Relaxed structures: amorphous Y65Si18Ta17 oxide

A learned potential made each cell by melting and quenching, and DFT then relaxed it at 0 K.

A cell of the glass, with its volume free (O65Si7Ta6Y24), relaxed in r2SCAN+rVV10:
102
Lattice="11.1267 0 0 0 11.1267 0 0 0 11.1267" pbc="T T T"
O 1.845 3.885 0.009
O 0.952 9.208 0.041
Y 0.621 0.361 0.237
O 7.972 0.645 0.254
O 10.696 2.093 0.317
Si 8.658 10.312 0.518
Y 6.002 1.583 0.656
Ta 5.725 8.995 0.698
O 9.987 7.784 0.939
O 2.505 1.156 0.956
Ta 3.043 3.057 1.082
O 7.802 5.872 1.117
O 3.42 8.997 1.072
O 7.648 9.19 1.228
O 5.265 10.726 1.32
O 4.002 4.846 1.399
O 10.007 10.494 1.403
Y 9.068 2.327 1.77
O 6.847 3.109 1.959
Y 3.334 6.906 2.007
Ta 0.204 8.708 1.968
O 5.662 7.572 2.144
Y 6.026 5.064 2.187
O 10.415 4.043 2.322
O 1.275 7.254 2.253
O 1.3 10.27 2.495
Y 8.567 7.313 2.614
Y 3.442 11.004 2.55
O 4.353 2.002 2.676
O 1.809 3.201 2.703
O 7.566 0.713 2.956
Si 0.248 3.21 3.284
O 10.729 1.68 3.417
O 10.408 8.723 3.603
O 7.044 5.915 3.89
O 3.603 7.557 4.017
Y 6.261 2.444 4.139
O 7.795 8.695 4.139
O 4.815 4.244 4.209
O 5.503 10.109 4.199
O 8.389 3.287 4.271
O 9.618 6.155 4.321
Ta 7.527 10.611 4.335
Y 0.433 10.876 4.466
O 2.686 0.499 4.603
Y 2.876 2.717 4.606
Y 5.761 7.822 4.567
O 0.575 3.51 4.867
O 9.297 10.868 5.081
Ta 8.36 5.03 5.153
O 6.868 0.801 5.564
Y 10.159 7.914 5.713
Y 9.402 1.902 5.837
Y 4.605 0.005 5.943
Y 2.623 7.432 5.915
O 0.84 9.241 5.91
O 4.601 2.288 5.976
O 6.74 4.079 6.138
Ta 4.776 4.567 6.146
O 4.852 6.422 6.134
O 0.645 6.567 6.148
O 2.841 4.419 6.209
O 7.896 6.618 6.291
O 0.246 1.034 6.54
O 9.404 4.239 6.634
O 6.552 8.934 6.678
Y 0.591 4.577 6.809
O 3.529 9.329 6.769
Si 7.458 7.747 7.373
O 8.527 1.729 7.766
O 8.948 8.292 7.807
Y 1.661 10 7.789
O 2.454 1.224 7.857
O 5.307 0.052 8.036
Si 0.824 1.475 8.019
O 5.028 4.097 8.082
O 3.193 6.828 8.215
Y 7.479 3.549 8.289
O 0.352 2.949 8.435
O 6.437 7.171 8.497
Y 4.948 8.98 8.511
Y 4.408 2.002 8.626
O 0.841 8.087 8.653
Y 7.515 0.182 8.934
O 0.918 5.489 8.955
O 0.451 0.3 9.096
Si 1.797 6.812 9.054
O 6.474 1.987 9.506
Y 4.938 5.84 9.501
O 3.043 9.6 9.597
Y 10.024 7.963 9.793
O 6.779 4.912 10.046
O 9.322 5.874 9.964
O 9.041 9.869 10.123
O 6.256 9.776 10.15
Y 10.949 3.966 10.41
O 2.325 7.128 10.616
O 4.944 7.632 10.675
O 4.287 2.619 10.791
Si 8.169 5.143 10.856
Si 2.498 8.777 10.86
O 8.756 3.641 10.968

A cell of the glass, with its volume free (O63Si6Ta6Y24), relaxed in r2SCAN+rVV10:
99
Lattice="11.0372 0 0 0 11.0372 0 0 0 11.0372" pbc="T T T"
O 6.355 0.516 0.034
O 4.392 2.357 0.002
O 7.044 6.026 0.103
O 3.407 8.126 0.164
Y 2.449 6.063 0.548
O 7.135 3.575 0.754
Y 10.079 7.271 0.941
Y 5.619 7.748 0.882
O 1.36 4.221 0.956
O 9.014 10.973 0.981
Si 7.734 5.017 1.226
O 4.557 5.632 1.208
Y 0.334 11.003 1.192
O 9.348 5.233 1.285
O 8.033 8.362 1.258
Y 4.146 0.359 1.518
O 2.011 1.426 1.548
Y 7.589 1.619 1.592
O 0.973 6.858 1.997
O 5.346 9.611 1.99
O 2.186 10.041 2.128
O 10.728 8.998 2.252
O 5.619 1.777 2.585
Y 0.081 4.394 2.669
O 7.124 5.22 2.743
Y 8.708 9.589 2.904
Y 4.973 4.419 3.036
Ta 1.525 8.496 3.109
O 9.19 2.822 3.155
O 10.656 0.508 3.316
O 3.343 7.817 3.304
O 8.101 0.563 3.538
O 3.982 0.281 3.843
Y 1.832 0.863 3.809
O 2.134 5.066 3.915
Si 9.46 1.399 3.971
O 6.867 8.45 4.036
Y 4.81 9.323 4.115
O 0.722 2.792 4.153
O 3.58 2.814 4.187
O 9.929 5.444 4.174
Ta 5.293 1.555 4.539
O 6.246 3.223 4.573
Y 8.15 4.359 4.611
O 1.675 9.906 4.619
O 1.08 7.58 4.72
O 5.045 5.6 4.802
O 9.398 8.459 5.13
Ta 2.074 3.687 5.176
Y 3.158 6.618 5.267
O 6.228 0.132 5.364
O 9.436 1.503 5.599
Ta 7.712 7.918 5.594
Y 10.732 6.45 5.868
O 7.753 6.123 6.06
O 4.216 8.359 6.071
O 2.093 1.905 6.291
O 4.706 2.096 6.426
O 0.546 4.322 6.363
Y 5.421 4.369 6.584
O 3.181 4.597 6.566
Y 1.896 9.171 6.699
O 7.503 3.532 6.803
O 3.53 10.777 6.933
Y 7.873 0.323 6.995
O 1.685 6.899 6.995
Si 3.412 1.326 7.099
O 7.229 8.936 7.084
Y 10.905 2.392 7.316
O 0.581 0.2 7.525
O 9.833 6.561 7.92
Y 5.061 9.203 7.939
O 0.203 8.758 8.212
O 8.823 1.963 8.286
Y 1.794 5.158 8.297
O 6.127 0.092 8.393
Si 7.808 3.227 8.373
O 5.746 5.549 8.427
O 3.502 1.737 8.676
O 3.037 8.796 8.693
O 9.102 10.469 8.792
O 0.877 3.31 8.898
Y 7.637 6.507 8.925
O 6.295 2.719 9.031
Si 10.649 7.452 8.99
Ta 10.96 10.563 9.079
O 8.293 4.476 9.216
Ta 5.192 1.207 9.69
O 6.257 8.372 9.815
O 3.183 4.726 9.924
O 0.655 6.649 9.95
O 9.446 8.016 9.987
O 0.195 0.988 10.235
Si 2.867 9.293 10.215
Y 5.34 4.474 10.366
O 3.865 10.648 10.35
O 1.261 9.697 10.453
Y 7.828 9.805 10.524
Y 2.039 2.696 10.649

A cell of the glass, with its volume free (O64Si6Ta7Y23), relaxed in r2SCAN+rVV10:
100
Lattice="11.1362 0 0 0 11.1362 0 0 0 11.1362" pbc="T T T"
O 8.299 10.985 0.047
Y 10.696 3.009 0.093
O 1.213 7.206 0.21
O 2.22 1.607 0.279
Ta 4.194 2.359 0.267
O 5.97 3.117 0.408
O 1.351 4.616 0.483
Si 5.194 6.989 0.532
O 5.787 8.475 0.828
O 4.712 0.702 0.928
O 3.603 6.833 0.914
Y 7.605 1.664 1.037
O 1.35 9.886 1.403
O 6.019 5.947 1.481
Y 10.046 10.436 1.502
O 8.097 3.971 1.637
O 9.734 1.479 1.698
O 9.296 6.295 1.914
O 3.634 3.018 1.988
Y 2.02 7.907 2.135
O 8.445 8.823 2.131
O 10.653 3.946 2.162
Y 2.79 0.497 2.261
Si 9.263 4.699 2.475
Y 5.453 4.155 2.642
O 1.295 1.802 2.922
Y 1.692 4.056 2.921
Si 8.776 7.487 2.97
Y 6.138 8.857 3.015
O 6.71 10.895 3.024
O 6.612 2.325 3.105
O 3.778 8.832 3.14
O 0.956 6.299 3.318
O 3.555 5.062 3.63
O 7.412 7.105 3.749
O 10.458 10.708 3.693
Si 6.053 0.998 3.815
Y 10.501 2.096 3.766
O 4.429 0.999 3.965
O 9.027 4.628 4.044
O 9.936 7.65 4.11
O 1.243 8.572 4.389
Si 0.32 7.162 4.521
O 0.597 3.646 4.799
O 5.787 4.766 4.783
O 2.49 10.644 4.98
Ta 3.447 8.9 5.05
Ta 0.459 10.474 5.135
O 5.259 9.195 5.238
O 6.597 0.928 5.401
Ta 4.077 5.228 5.46
Y 7.739 5.509 5.468
O 3.181 6.994 5.454
O 0.277 1.111 5.611
Y 3.788 1.249 6.141
O 0.237 6.734 6.068
O 7.758 3.328 6.331
O 3.142 3.849 6.338
O 10.738 9.627 6.507
Si 6.841 2.05 6.64
O 7.448 7.95 6.609
Y 0.749 2.924 6.828
O 5.339 2.537 7.022
O 2.886 8.977 7.025
Y 6.763 10.018 7.043
O 4.945 5.847 7.12
O 8.725 5.813 7.419
Y 9.573 7.945 7.359
O 4.66 10.825 7.392
O 2.129 1.307 7.548
Y 1.835 7.067 7.597
O 7.457 1.02 7.738
O 10.068 2.263 7.729
Y 6.626 6.734 8.32
Y 8.748 3.801 8.39
Y 4.514 4.071 8.522
O 8.47 9.646 8.523
Ta 3.921 9.495 8.603
O 2.364 5.369 8.832
O 0.1 7.627 8.829
O 6.662 4.466 8.93
O 5.747 8.935 8.866
Y 9.272 0.582 9.027
O 0.939 2.943 9.345
O 2.927 8.003 9.385
Ta 1.897 1.363 9.485
O 3.825 2.125 9.476
O 2.879 10.615 9.678
O 0.283 0.263 9.856
O 8.095 6.987 10.071
O 5.392 6.478 10.162
O 8.715 2.343 10.263
O 9.614 4.73 10.345
Y 1.052 9.257 10.3
Y 7.661 9.064 10.609
Ta 2.514 5.704 10.704
Y 10.247 6.742 10.709
O 3.871 4.392 10.758
Y 7.285 4.966 10.971
O 10.088 8.923 11.04

A cell of the glass, with its volume free (O65Si7Ta6Y24), relaxed in r2SCAN+rVV10:
102
Lattice="11.0874 0 0 0 11.0874 0 0 0 11.0874" pbc="T T T"
Y 8.712 9.391 0.12
Y 2.072 0.866 0.228
Y 4.82 3.498 0.181
Y 8.42 1.809 0.296
O 4.029 5.575 0.277
Y 1.184 8.798 0.333
Y 5.297 10.092 0.335
O 0.234 2.053 0.434
Si 11.068 3.557 0.912
O 2.933 9.942 0.865
O 6.985 5.327 0.989
O 3.268 2.357 1.116
O 5.257 8.093 1.118
O 10.62 9.877 1.143
O 7.384 10.716 1.112
O 6.535 2.479 1.184
O 9.461 3.668 1.267
O 1.819 6.947 1.295
O 10.103 6.319 1.639
O 8.123 8.006 1.911
Y 3.857 6.631 2.149
O 1.65 0.598 2.405
O 0.705 3.974 2.353
O 9.102 1.352 2.532
O 4.7 4.323 2.485
O 5.152 10.685 2.586
Si 9.056 6.948 2.683
Ta 6.492 4.78 2.789
Y 6.87 1.041 2.911
Y 2.321 2.572 3.041
Y 10.718 11.039 2.997
Y 0.696 6.171 3.121
Y 6.32 8.784 3.065
O 5.891 6.57 3.259
Y 3.153 10.229 3.43
O 8.335 5.68 3.482
O 7.374 3.258 3.671
Y 9.662 3.167 3.771
O 10.059 7.506 3.829
O 4.194 8.305 3.771
O 1.127 9.307 4.015
O 7.669 10.351 4.092
O 0.234 1.844 4.327
O 2.662 5.914 4.251
O 3.089 1.309 4.637
O 5.887 4.754 4.904
O 5.962 1.517 4.951
O 10.909 5.048 4.963
Y 4.648 6.632 5.14
O 9.998 9.89 5.164
O 7.749 8.122 5.371
Si 8.356 9.653 5.358
Si 0.422 9.219 5.478
Y 9.201 6.337 5.589
O 8.525 2.392 5.721
Ta 6.741 3.236 5.695
O 4.022 10.217 5.868
Ta 4.42 0.931 5.987
O 0.324 7.775 6.244
Y 0.977 1.489 6.293
Y 1.549 5.668 6.302
O 4.768 3.005 6.524
O 1.194 10.291 6.453
O 7.746 4.936 6.696
O 1.826 3.475 6.858
O 3.093 7.657 6.864
O 7.985 10.18 6.853
O 5.588 7.088 7.258
O 3.015 1.257 7.403
O 3.642 5.293 7.38
O 5.718 0.489 7.46
O 9.245 7.222 7.589
O 6.911 2.792 7.65
Y 8.181 1.061 7.797
O 10.466 1.077 7.759
Si 4.088 6.822 7.85
Ta 3.424 3.284 7.931
Y 7.359 8.238 7.903
Y 2.753 9.766 7.96
O 0.714 6.002 8.326
O 10.319 9.561 8.407
Ta 10.87 7.672 8.511
Ta 7.304 4.487 8.551
Si 10.691 11.059 8.946
Si 5.334 0.793 9
O 4.529 2.175 9.289
O 5.606 4.636 9.302
O 1.517 8.334 9.275
O 7.718 6.208 9.372
O 3.958 7.229 9.374
O 4.293 10.69 9.481
O 1.134 11.009 9.483
O 2.744 3.87 9.567
O 8.479 3.574 9.715
O 6.753 0.82 9.767
O 9.4 0.268 9.924
O 6.86 8.767 9.964
Y 2.11 5.806 10.258
O 10.163 7.526 10.264
Y 5.837 6.718 10.591
O 0.261 4.702 10.89
Y 9.185 5.466 10.953

A cell of the glass, with its volume free (O65Si7Ta6Y24), relaxed in r2SCAN+rVV10:
102
Lattice="11.1796 0 0 0 11.1796 0 0 0 11.1796" pbc="T T T"
O 9.144 0.513 0.153
Y 1.909 5.227 0.181
O 0.157 6.824 0.21
O 3.628 1.413 0.601
O 6.307 4.19 0.597
Y 4.98 10.906 0.64
O 0.207 3.709 0.778
Y 1.623 8.311 0.841
O 6.952 6.896 0.971
O 9.422 8.975 1.108
O 3.039 3.834 1.41
O 0.991 0.742 1.471
O 6.358 1.352 1.519
Y 9.383 6.773 1.485
O 3.562 9.431 1.672
O 2.778 6.628 1.839
Y 10.244 10.971 1.851
Si 10.918 3.645 2.327
O 9.723 2.519 2.362
Y 5.18 7.525 2.418
Y 2.637 1.825 2.467
O 6.194 10.134 2.524
Y 6.155 3.473 2.646
Si 6.856 0.438 2.778
O 10.472 5.12 2.808
O 8.428 0.179 3.086
O 5.26 5.489 3.056
O 1.4 9.139 3.056
Si 3.006 9.637 3.193
Y 3.157 4.962 3.288
O 0.97 3.116 3.365
O 8.86 7.095 3.538
O 4.28 2.93 3.63
O 2.996 11.133 3.78
Y 8.054 9.044 3.913
O 10.252 9.691 3.894
O 6.555 1.522 4.002
O 7.633 4.144 4.139
O 3.745 8.576 4.124
O 6.255 7.718 4.299
Si 0.346 8.866 4.313
Y 8.738 2.226 4.401
O 0.291 7.31 4.771
Y 9.776 5.747 4.978
O 1.616 4.811 5.242
Y 6.268 5.619 5.21
O 10.235 3.562 5.335
O 6.784 10.313 5.256
Ta 0.877 2.908 5.426
O 4.079 5.375 5.406
Y 4.937 1.845 5.483
O 0.287 1.125 5.605
O 2.68 2.174 5.599
Y 5.084 8.959 5.835
O 1.013 9.246 5.79
Y 2.168 0.019 6.072
O 8.971 0.83 6.086
Si 2.725 5.458 6.219
O 8.514 8.718 6.342
O 4.295 11.119 6.418
Si 0.777 7.62 6.547
O 6.158 3.353 6.592
O 8.068 6.081 6.589
O 2.33 6.996 6.557
Ta 7.927 10.623 6.802
O 5.654 7.06 6.939
O 10.852 6.461 6.955
O 6.674 0.839 7.415
O 0.819 3.104 7.413
Ta 7.495 7.551 7.645
O 2.89 4.733 7.676
Y 10.482 1.148 7.847
O 6.557 9.347 7.757
O 3.653 9 7.908
O 0.758 8.293 8.117
O 1.413 11.081 8.146
Ta 6.764 2.699 8.277
O 9.104 10.658 8.381
Si 1.733 3.86 8.536
Y 5.114 10.835 8.578
O 8.583 2.504 8.763
Y 4.178 6.779 8.757
O 8.765 7.804 9.084
Ta 2.114 9.422 9.071
O 6.428 4.3 9.244
Y 10.643 6.661 9.211
O 5.419 1.83 9.348
O 0.87 4.972 9.325
O 6.345 6.921 9.374
O 2.52 2.915 9.574
O 11.1 1.832 9.756
O 3.426 10.635 9.998
O 2.633 7.805 10.106
O 3.914 5.344 10.308
Y 8.453 9.854 10.384
O 6.338 10.232 10.363
Y 1.712 0.934 10.58
O 0.955 9.862 10.588
O 8.821 5.344 10.721
Ta 6.969 5.63 10.701
Y 4.458 3.281 10.755
Y 9.568 2.588 10.907

A cell of the glass, with its volume free (O65Si7Ta6Y24), relaxed in r2SCAN+rVV10:
102
Lattice="11.215 0 0 0 11.215 0 0 0 11.215" pbc="T T T"
Y 7.563 3.307 0.138
O 7.74 5.883 0.267
O 1.367 8.798 0.368
Y 3.663 4.952 0.518
O 6.02 10.812 0.576
Y 8.172 11.128 0.812
Si 4.472 0.005 0.851
O 2.45 3.073 0.928
O 10.318 6.491 0.898
Y 5.832 8.615 1.026
Ta 0.206 10.192 1.049
O 4.857 6.661 1.117
O 1.474 0.362 1.171
Y 0.468 4.293 1.248
O 8.15 8.92 1.193
O 5.633 3.893 1.274
Si 8.981 5.698 1.325
O 9.287 4.102 1.484
O 3.951 9.875 1.632
O 7.284 1.787 1.717
O 10.057 0.319 1.936
O 4.408 1.246 1.942
Y 1.167 7.212 1.969
O 2.2 5.185 2.374
O 11.055 9.017 2.451
O 0.144 2.629 2.56
Y 6.207 5.859 2.623
Ta 5.802 2.45 2.741
O 8.449 6.159 2.793
Y 2.433 2.053 2.985
Si 10.587 1.309 3.128
O 6.4 8.157 3.126
Y 8.804 8.356 3.347
O 6.924 3.961 3.485
O 2.547 7.569 3.517
O 10.964 5.341 3.584
O 4.223 3.38 3.7
Y 3.156 9.63 3.785
O 0.584 0.617 3.917
O 9.351 1.789 4.039
Y 9.075 4.025 3.979
Y 3.093 5.616 4.299
O 2.996 0.486 4.438
O 6.301 1.582 4.374
O 5.258 5.902 4.634
O 10.912 7.647 4.747
O 9.69 9.955 4.718
Si 11.108 6.033 5.04
O 8.114 7.554 5.217
Y 5.995 7.925 5.308
O 1.321 9.72 5.288
Si 10.972 9.221 5.381
Y 5.815 3.714 5.49
O 4.064 8.863 5.53
Ta 1.456 0.697 5.747
Y 8.05 0.935 5.67
O 1.65 2.589 5.652
O 1.335 5.679 5.73
O 8.021 3.311 5.762
O 9.902 5.498 6.018
O 6.965 10.153 6.502
O 11.018 0.447 6.643
O 3.842 4.461 6.816
O 10.781 8.901 6.964
Y 9.033 7.54 7.11
O 2.554 0.082 7.203
O 5.257 2.135 7.177
Y 1.685 4.036 7.231
Y 2.712 9.004 7.227
O 6.501 7.657 7.488
Y 8.72 4.174 7.624
O 6.384 4.643 7.616
O 8.252 1.635 7.779
O 10.903 3.474 7.911
Ta 6.589 9.458 8.229
Ta 4.787 3.668 8.296
O 4.633 9.596 8.273
Y 4.273 0.568 8.439
O 2.388 7.128 8.399
O 8.596 9.309 8.631
Y 10.644 10.527 8.551
O 8.46 6.185 8.727
O 3.117 2.696 8.851
O 6.423 0.098 8.964
Si 7.337 1.434 9.08
O 1.391 9.542 9.082
Y 6.373 6.308 9.241
Si 10.646 2.904 9.427
O 10.802 7.435 9.382
O 11.094 1.327 9.545
O 6.3 2.667 9.512
O 9.168 3.5 9.753
O 4.693 4.942 9.753
Ta 1.336 7.706 9.83
O 6.622 8.34 10.068
O 8.223 1.25 10.414
O 0.53 3.582 10.412
Y 8.939 7.942 10.502
Y 1.909 1.723 10.617
O 3.776 0.454 10.66
O 10.139 10.051 10.866
O 1.826 6.281 11.139
